Relaxed structures: Pbcn V2C(111) on Fm-3m CaO(100)

1 cell of V2C(111) on 4 of CaO(100), with [10-1] along [011]; the film is strained by +4.2% and −1.3% in the plane and −0.6% along its normal. The learned potential PET-MAD placed the film on the substrate, for up to three pairs of terminations. DFT then relaxed up to 6 Å on each side of the interface, with the rest of the substrate held and the rest of the film rigid, and the same atoms of each slab alone.

The interface (16 C, 32 Ca, 32 O and 32 V atoms), relaxed in r2SCAN+rVV10:
112
Lattice="-6.7783 0 0 -3.3892 -6.7783 0 0 0 43.2" pbc="T T F"
Ca -8.472 -5.087 6.858
Ca -5.083 -5.087 6.858
O -6.779 -3.392 6.889
O -3.39 -3.392 6.889
Ca -5.083 -1.698 6.858
Ca -1.694 -1.698 6.858
O -6.779 -0.003 6.889
O -3.39 -0.003 6.889
O -8.474 -5.084 9.234
O -5.085 -5.084 9.234
Ca -6.778 -3.39 9.224
Ca -3.389 -3.39 9.224
O -5.085 -1.695 9.234
O -1.695 -1.695 9.234
Ca -6.778 -0.001 9.224
Ca -3.389 -0.001 9.224
Ca -8.473 -5.084 11.616
Ca -5.084 -5.084 11.616
O -6.778 -3.389 11.616
O -3.389 -3.389 11.616
Ca -5.084 -1.695 11.616
Ca -1.695 -1.695 11.616
O -3.389 0 11.616
O 0 0 11.616
O -8.473 -5.084 14.012
O -5.084 -5.084 14.012
Ca -6.778 -3.389 14.012
Ca -3.389 -3.389 14.012
O -5.084 -1.695 14.012
O -1.695 -1.695 14.012
Ca -3.389 0 14.012
Ca 0 0 14.012
Ca -8.473 -5.084 16.409
Ca -5.084 -5.084 16.409
O -6.778 -3.389 16.409
O -3.389 -3.389 16.409
Ca -5.084 -1.695 16.409
Ca -1.695 -1.695 16.409
O -3.389 0 16.409
O 0 0 16.409
O -8.473 -5.084 18.805
O -5.084 -5.084 18.805
Ca -6.778 -3.389 18.805
Ca -3.389 -3.389 18.805
O -5.084 -1.695 18.805
O -1.695 -1.695 18.805
Ca -3.389 0 18.805
Ca 0 0 18.805
Ca -8.485 -5.054 21.159
Ca -5.074 -5.074 21.162
O -6.768 -3.36 21.197
O -3.405 -3.355 21.193
Ca -5.077 -1.713 21.203
Ca -1.709 -1.714 21.22
O -6.771 -0.037 21.201
O -3.402 -0.034 21.223
O -5.068 -5.092 23.396
O -8.482 -5.041 23.374
Ca -6.813 -6.684 23.606
Ca -3.361 -6.63 23.55
Ca -6.743 -3.549 23.619
O -1.71 -1.705 23.662
Ca -3.427 -3.522 23.861
O -5.105 -1.703 23.876
V -1.431 -1.735 25.505
V -5.386 -1.502 25.79
C -6.872 -2.971 26.143
C -8.605 -6.327 26.163
V -6.667 -6.425 26.624
V -3.748 -6.203 26.723
V -8.381 -4.372 26.775
C -3.611 -4.191 26.818
V -5.565 -4.114 27.195
C -1.825 -0.848 27.151
V -3.379 -2.26 27.428
V -7.221 -1.979 27.95
V -5.114 -0.186 28.24
V -5.614 -6.684 28.817
V -3.455 -4.753 28.894
C -5.428 -4.649 29.141
C -3.765 -1.312 29.187
V -7.425 -4.493 29.269
V -5.193 -2.707 29.712
C -8.875 -5.878 29.866
C -7.188 -2.529 29.877
V -2.396 -2.468 30.081
V -6.952 -0.506 30.306
V -4.131 -0.218 30.799
V -5.367 -5.226 31.1
V -2.523 -4.951 31.57
V -7.111 -3.011 31.801
C -4.001 -6.345 32.019
C -2.312 -2.933 32.013
V -4.294 -2.757 32.213
V -2.069 -0.961 32.598
C -5.754 -4.159 32.722
C -4.066 -0.785 32.733
V -6.043 -0.688 32.996
V -7.224 -5.56 33.171
V -4.403 -5.299 33.658
V -2.225 -3.465 33.929
V -6.155 -3.216 34.454
V -3.941 -1.294 34.66
C -7.672 -4.633 34.853
C -5.905 -1.265 35.01
V -1.116 -1.09 35.107
V -9.17 -6.035 35.22
V -6.265 -5.825 35.578
C -4.322 -5.933 35.721
C -2.66 -2.409 35.727
V -4.111 -3.931 35.776
V -8.146 -3.616 36.366

The strained slab of Pbcn V2C(111) alone (16 C and 32 V atoms), relaxed in r2SCAN+rVV10:
48
Lattice="-6.7783 0 0 -3.3892 -6.7783 0 0 0 24" pbc="T T F"
V -1.437 -1.85 6.592
C -8.621 -6.3 7.23
C -6.903 -3.049 7.206
V -5.463 -1.516 7.176
V -6.667 -6.417 7.422
V -3.755 -6.152 7.685
V -8.395 -4.368 7.882
C -3.617 -4.186 7.939
C -1.855 -0.807 8.091
V -5.582 -4.138 8.267
V -3.36 -2.259 8.5
V -7.278 -1.945 9.007
V -5.109 -0.173 9.29
V -5.651 -6.662 9.785
V -3.47 -4.75 9.983
C -5.45 -4.654 10.203
C -3.756 -1.282 10.229
V -7.438 -4.474 10.355
V -5.193 -2.697 10.743
C -8.873 -5.878 10.922
C -7.186 -2.512 10.93
V -2.4 -2.448 11.132
V -6.96 -0.496 11.345
V -4.119 -0.209 11.848
V -5.364 -5.222 12.15
V -2.52 -4.947 12.619
V -7.108 -3.007 12.851
C -3.999 -6.341 13.068
C -2.31 -2.929 13.062
V -4.291 -2.753 13.262
V -2.067 -0.957 13.648
C -5.751 -4.155 13.771
C -4.063 -0.781 13.782
V -6.04 -0.684 14.045
V -7.221 -5.556 14.22
V -4.4 -5.295 14.707
V -2.222 -3.461 14.978
V -6.153 -3.212 15.503
V -3.939 -1.291 15.709
C -7.669 -4.629 15.903
C -5.902 -1.261 16.059
V -1.113 -1.086 16.157
V -9.167 -6.031 16.27
V -6.263 -5.821 16.627
C -4.319 -5.929 16.771
V -4.109 -3.927 16.825
C -2.657 -2.405 16.776
V -8.144 -3.612 17.415

The interface (16 C, 32 Ca, 32 O and 32 V atoms), relaxed in r2SCAN+rVV10:
112
Lattice="-6.7783 0 0 -3.3892 -6.7783 0 0 0 43.2" pbc="T T F"
Ca -8.472 -5.087 7.109
Ca -5.083 -5.087 7.109
O -6.779 -3.392 7.141
O -3.39 -3.392 7.141
Ca -5.083 -1.698 7.109
Ca -1.694 -1.698 7.109
O -6.779 -0.003 7.141
O -3.39 -0.003 7.141
O -8.474 -5.084 9.485
O -5.085 -5.084 9.485
Ca -6.778 -3.39 9.475
Ca -3.389 -3.39 9.475
O -5.085 -1.695 9.485
O -1.695 -1.695 9.485
Ca -6.778 -0.001 9.475
Ca -3.389 -0.001 9.475
Ca -8.473 -5.084 11.867
Ca -5.084 -5.084 11.867
O -6.778 -3.389 11.867
O -3.389 -3.389 11.867
Ca -5.084 -1.695 11.867
Ca -1.695 -1.695 11.867
O -3.389 0 11.867
O 0 0 11.867
O -8.473 -5.084 14.264
O -5.084 -5.084 14.264
Ca -6.778 -3.389 14.264
Ca -3.389 -3.389 14.264
O -5.084 -1.695 14.264
O -1.695 -1.695 14.264
Ca -3.389 0 14.264
Ca 0 0 14.264
Ca -8.473 -5.084 16.66
Ca -5.084 -5.084 16.66
O -6.778 -3.389 16.66
O -3.389 -3.389 16.66
Ca -5.084 -1.695 16.66
Ca -1.695 -1.695 16.66
O -3.389 0 16.66
O 0 0 16.66
O -8.473 -5.084 19.057
O -5.084 -5.084 19.057
Ca -6.778 -3.389 19.057
Ca -3.389 -3.389 19.057
O -5.084 -1.695 19.057
O -1.695 -1.695 19.057
Ca -3.389 0 19.057
Ca 0 0 19.057
Ca -8.465 -5.089 21.438
Ca -5.1 -5.082 21.395
O -3.371 -3.369 21.412
O -6.801 -3.359 21.474
Ca -5.095 -1.684 21.451
Ca -1.689 -1.698 21.457
O -6.771 -0.023 21.464
O -3.405 -0.021 21.463
O -5.109 -5.059 23.587
Ca -3.439 -3.431 23.73
O -8.49 -5.039 23.811
Ca -3.513 -6.769 23.904
Ca -6.703 -6.686 23.893
O -5.038 -1.742 23.91
Ca -6.713 -3.421 23.97
O -1.71 -1.728 24.033
V -8.703 -4.906 25.739
V -4.743 -1.822 25.838
V -1.934 -1.663 26.117
C -3.355 -3.197 26.353
C -5.123 -6.528 26.523
V -9.914 -6.579 26.867
V -7.062 -6.374 27.051
V -4.876 -4.569 27.052
C -6.957 -4.362 27.138
C -5.131 -1.022 27.527
V -2.061 -4.055 27.813
V -6.64 -2.444 27.805
V -3.764 -2.205 28.28
V -1.654 -0.425 28.616
V -5.521 -0.136 29.217
V -6.712 -4.931 29.25
C -8.693 -4.903 29.596
C -7.049 -1.517 29.554
V -3.95 -4.722 29.665
V -1.687 -2.936 30.134
C -5.4 -6.113 30.244
C -3.7 -2.747 30.238
V -5.688 -2.688 30.489
V -3.485 -0.737 30.678
V -0.647 -0.463 31.197
V -8.647 -5.461 31.474
V -5.797 -5.18 31.976
V -3.61 -3.245 32.188
C -7.285 -6.587 32.391
C -5.578 -3.174 32.449
V -7.55 -3.005 32.66
V -5.353 -1.188 32.982
C -2.261 -4.399 33.096
C -0.574 -1.018 33.098
V -2.559 -0.935 33.373
V -3.726 -5.802 33.556
V -7.688 -5.548 34.019
V -5.405 -3.672 34.452
V -2.675 -3.47 34.807
V -7.254 -1.488 35.02
C -4.124 -4.851 35.368
C -2.436 -1.516 35.394
V -5.651 -6.256 35.525
V -4.405 -1.281 35.494
V -9.532 -6.084 35.875
V -7.334 -4.099 36.01
C -5.955 -2.523 35.989
C -7.547 -6.114 36.097

The strained slab of Pbcn V2C(111) alone (16 C and 32 V atoms), relaxed in r2SCAN+rVV10:
48
Lattice="-6.7783 0 0 -3.3892 -6.7783 0 0 0 24" pbc="T T F"
V -7.011 -3.271 6.82
V -4.786 -2.156 6.978
C -5.144 -6.627 7.64
C -3.44 -3.359 7.619
V -2.03 -1.846 7.607
V -6.609 -0.136 7.668
V -7.048 -6.507 8.155
V -4.88 -4.696 8.241
C -6.88 -4.494 8.375
C -5.154 -1.096 8.545
V -8.888 -4.427 8.661
V -6.625 -2.508 9.02
V -3.834 -2.254 9.442
V -1.641 -0.423 9.743
V -5.595 -0.136 10.221
V -6.773 -4.964 10.361
C -8.761 -4.902 10.613
C -7.077 -1.518 10.697
V -3.971 -4.713 10.817
V -1.741 -2.941 11.162
C -5.423 -6.108 11.359
C -3.725 -2.745 11.37
V -5.713 -2.676 11.612
V -3.52 -0.726 11.762
V -0.672 -0.451 12.291
V -8.672 -5.449 12.569
V -5.822 -5.167 13.07
V -3.636 -3.232 13.282
C -7.311 -6.574 13.485
C -5.603 -3.161 13.543
V -7.575 -2.992 13.754
V -5.378 -1.175 14.076
C -2.286 -4.386 14.19
C -0.599 -1.006 14.192
V -2.584 -0.923 14.467
V -3.751 -5.789 14.65
V -7.713 -5.536 15.113
V -5.43 -3.659 15.546
V -2.7 -3.458 15.901
V -7.279 -1.476 16.114
C -4.149 -4.838 16.462
C -2.462 -1.503 16.488
V -5.676 -6.243 16.619
V -4.43 -1.268 16.588
V -9.557 -6.071 16.969
V -7.359 -4.086 17.104
C -5.98 -2.511 17.083
C -7.572 -6.101 17.191

The interface (16 C, 32 Ca, 32 O and 32 V atoms), relaxed in r2SCAN+rVV10:
112
Lattice="-6.7783 0 0 -3.3892 -6.7783 0 0 0 43.2" pbc="T T F"
Ca -8.472 -5.087 6.896
Ca -5.083 -5.087 6.896
O -6.779 -3.392 6.927
O -3.39 -3.392 6.927
Ca -5.083 -1.698 6.896
Ca -1.694 -1.698 6.896
O -6.779 -0.003 6.927
O -3.39 -0.003 6.927
O -8.474 -5.084 9.272
O -5.085 -5.084 9.272
Ca -6.778 -3.39 9.262
Ca -3.389 -3.39 9.262
O -5.085 -1.695 9.272
O -1.695 -1.695 9.272
Ca -6.778 -0.001 9.262
Ca -3.389 -0.001 9.262
Ca -8.473 -5.084 11.654
Ca -5.084 -5.084 11.654
O -6.778 -3.389 11.654
O -3.389 -3.389 11.654
Ca -5.084 -1.695 11.654
Ca -1.695 -1.695 11.654
O -3.389 0 11.654
O 0 0 11.654
O -8.473 -5.084 14.05
O -5.084 -5.084 14.05
Ca -6.778 -3.389 14.05
Ca -3.389 -3.389 14.05
O -5.084 -1.695 14.05
O -1.695 -1.695 14.05
Ca -3.389 0 14.05
Ca 0 0 14.05
Ca -8.473 -5.084 16.447
Ca -5.084 -5.084 16.447
O -6.778 -3.389 16.447
O -3.389 -3.389 16.447
Ca -5.084 -1.695 16.447
Ca -1.695 -1.695 16.447
O -3.389 0 16.447
O 0 0 16.447
O -8.473 -5.084 18.843
O -5.084 -5.084 18.843
Ca -6.778 -3.389 18.843
Ca -3.389 -3.389 18.843
O -5.084 -1.695 18.843
O -1.695 -1.695 18.843
Ca -3.389 0 18.843
Ca 0 0 18.843
O -6.839 -6.773 21.236
Ca -8.467 -5.095 21.229
Ca -5.089 -5.112 21.224
O -6.779 -3.372 21.192
O -3.401 -3.395 21.25
Ca -5.066 -1.677 21.211
Ca -1.73 -1.66 21.219
O -6.716 -0.004 21.283
O -5.067 -5.109 23.448
O -1.771 -1.658 23.432
Ca -6.821 -3.341 23.466
Ca -3.428 -3.434 23.644
Ca -3.457 -6.745 23.738
O -8.381 -4.946 23.821
O -5.136 -1.824 23.939
Ca -3.243 -0.007 23.908
V -8.135 -4.623 25.755
V -5.423 -2.293 25.793
C -7.411 -2.64 26.043
C -9.3 -6.171 26.136
V -2.646 -2.402 26.535
C -4.307 -3.648 26.592
C -2.504 -0.322 26.655
V -0.549 -0.687 26.767
V -4.481 -0.33 27.037
V -5.687 -5.086 27.111
V -3.079 -4.913 27.575
V -7.557 -3.123 28.065
V -4.657 -2.786 28.504
V -2.442 -0.876 28.705
C -6.138 -4.208 28.866
C -4.449 -0.804 28.944
V -6.459 -0.637 29.127
V -7.623 -5.608 29.391
C -2.838 -5.439 29.573
C -1.127 -2.062 29.67
V -4.827 -5.377 29.828
V -2.652 -3.45 30.056
V -6.513 -3.169 30.562
V -4.388 -1.396 30.844
V -1.54 -1.101 31.331
V -9.53 -5.945 31.527
C -4.726 -5.857 31.762
C -3.016 -2.49 31.779
V -6.702 -5.663 31.966
V -4.475 -3.88 32.336
C -4.768 -0.307 32.432
C -6.47 -3.699 32.511
V -8.447 -3.597 32.79
V -6.24 -1.696 32.916
V -3.447 -1.43 33.413
V -4.619 -6.317 33.696
V -8.623 -6.101 34.105
V -6.339 -4.173 34.465
C -6.703 -0.732 34.582
C -8.328 -4.11 34.772
V -3.558 -3.92 34.943
V -1.405 -2.085 34.947
C -5.022 -5.271 35.499
C -3.312 -1.973 35.496
V -5.235 -1.704 35.471
V -6.45 -6.756 35.566
V -3.663 -6.461 36.161
V -8.31 -5.325 36.329

The strained slab of Pbcn V2C(111) alone (16 C and 32 V atoms), relaxed in r2SCAN+rVV10:
48
Lattice="-6.7783 0 0 -3.3892 -6.7783 0 0 0 24" pbc="T T F"
C -7.676 -2.459 6.796
C -9.213 -6.04 6.937
V -7.885 -4.474 6.859
V -5.695 -2.548 7.046
V -2.806 -2.313 7.34
V -0.633 -0.531 7.431
C -2.608 -0.288 7.501
C -4.303 -3.733 7.559
V -4.565 -0.338 7.859
V -5.731 -5.129 8.108
V -3.02 -4.904 8.431
V -7.522 -3.094 8.858
V -4.683 -2.782 9.391
V -2.475 -0.88 9.543
C -6.183 -4.201 9.815
C -4.479 -0.79 9.794
V -6.493 -0.626 9.912
V -7.649 -5.619 10.286
C -2.854 -5.422 10.437
C -1.139 -2.026 10.504
V -4.831 -5.367 10.702
V -2.618 -3.418 10.916
V -6.549 -3.124 11.435
V -4.412 -1.384 11.709
V -1.557 -1.085 12.194
V -9.547 -5.929 12.39
C -4.742 -5.84 12.625
C -3.032 -2.474 12.642
V -6.718 -5.646 12.829
V -4.492 -3.864 13.199
C -4.785 -0.29 13.295
C -6.486 -3.682 13.374
V -8.464 -3.58 13.653
V -6.256 -1.679 13.779
V -3.463 -1.413 14.276
V -4.635 -6.301 14.559
V -8.639 -6.084 14.968
V -6.355 -4.156 15.328
C -6.72 -0.715 15.445
C -8.345 -4.093 15.635
V -3.574 -3.903 15.806
V -1.421 -2.068 15.81
V -5.252 -1.687 16.335
V -6.467 -6.74 16.429
C -5.039 -5.255 16.362
C -3.329 -1.957 16.36
V -3.679 -6.444 17.024
V -8.327 -5.308 17.192
